Relaxed structures from a DFT study of the aqueous oxidation of the Si-H bond of Si-H at a corner of a ten-atom cage cut from silicon and capped with H, as on a (111) face (a cluster model of silicon) by peracetic acid; 3 further explicit waters, one-step oxidation

They can include metastable forms and fragments. Learned potentials proposed many of the starting structures.

The reactants' complex (2 C, 26 H, 6 O and 10 Si atoms, singlet), relaxed in B3LYP-D4 in a continuum of water:
44
pbc="F F F"
Si 2.702 0.502 -0.6
Si 0.406 0.627 -0.134
Si -0.47 -1.545 -0.02
Si 0.602 -2.731 1.7
Si 2.901 -2.847 1.238
Si 3.798 -0.682 1.104
Si 3.469 0.415 3.153
Si 1.175 0.541 3.631
H 0.97 1.241 4.933
Si 0.086 1.719 1.918
Si 0.28 -1.626 3.745
O -2.901 1.912 -3.492
O -1.531 1.647 -3.804
C -1.204 0.341 -3.701
C 0.211 0.117 -4.137
O -1.974 -0.52 -3.326
O -4.248 -0.536 -1.701
O -3.741 1.148 0.382
O -2.723 3.105 -1.176
H 2.916 -0.183 -1.905
H 3.272 1.875 -0.707
H -0.274 1.399 -1.21
H -0.252 -2.249 -1.312
H -1.934 -1.495 0.241
H 0.04 -4.111 1.784
H 3.12 -3.564 -0.05
H 3.595 -3.616 2.309
H 5.259 -0.761 0.806
H 4.17 -0.325 4.239
H 4.047 1.787 3.089
H -1.371 1.802 2.219
H 0.613 3.11 1.837
H -1.175 -1.552 4.055
H 0.941 -2.389 4.841
H -3.104 0.734 0.985
H 0.188 -0.309 -5.153
H 0.676 -0.618 -3.465
H 0.789 1.049 -4.15
H -4.287 -1.472 -1.453
H -3.479 -0.468 -2.308
H -3.913 0.47 -0.321
H -1.792 3.259 -0.956
H -3.036 2.414 -0.531
H -2.817 2.386 -2.595

The products' complex (2 C, 26 H, 6 O and 10 Si atoms, singlet), relaxed in B3LYP-D4 in a continuum of water:
44
pbc="F F F"
Si -2.317 1.627 3.406
Si -0.772 -0.035 4.009
Si -1.811 -2.137 3.898
Si -2.58 -2.533 1.716
Si -4.122 -0.865 1.126
Si -3.094 1.243 1.225
Si -1.274 1.286 -0.258
Si 0.286 -0.37 0.345
H 1.434 -0.331 -1.651
Si 1.05 0.018 2.528
Si -0.759 -2.474 0.233
O 1.623 -0.293 -0.671
O 1.007 1.902 -3.572
C 0.592 0.69 -3.862
C -0.376 0.628 -5.006
O 0.944 -0.314 -3.234
O 4.285 -0.917 -0.357
O 2.656 2.143 -1.598
O 5.087 0.994 -2.164
H -3.462 1.614 4.359
H -1.672 2.967 3.483
H -0.286 0.212 5.397
H -2.955 -2.179 4.85
H -0.845 -3.199 4.295
H -3.236 -3.871 1.649
H -4.633 -1.114 -0.251
H -5.283 -0.903 2.059
H -4.077 2.3 0.847
H -0.621 2.624 -0.225
H -1.747 1.044 -1.65
H 1.724 1.345 2.594
H 2.045 -1.024 2.907
H 0.217 -3.544 0.588
H -1.229 -2.729 -1.157
H 5.865 1.455 -1.816
H -1.35 1.003 -4.648
H -0.496 -0.404 -5.355
H -0.049 1.283 -5.826
H 3.312 -0.774 -0.422
H 2.348 1.42 -1.014
H 4.422 -1.844 -0.607
H 3.565 1.85 -1.859
H 1.672 1.939 -2.79
H 4.91 0.263 -1.52
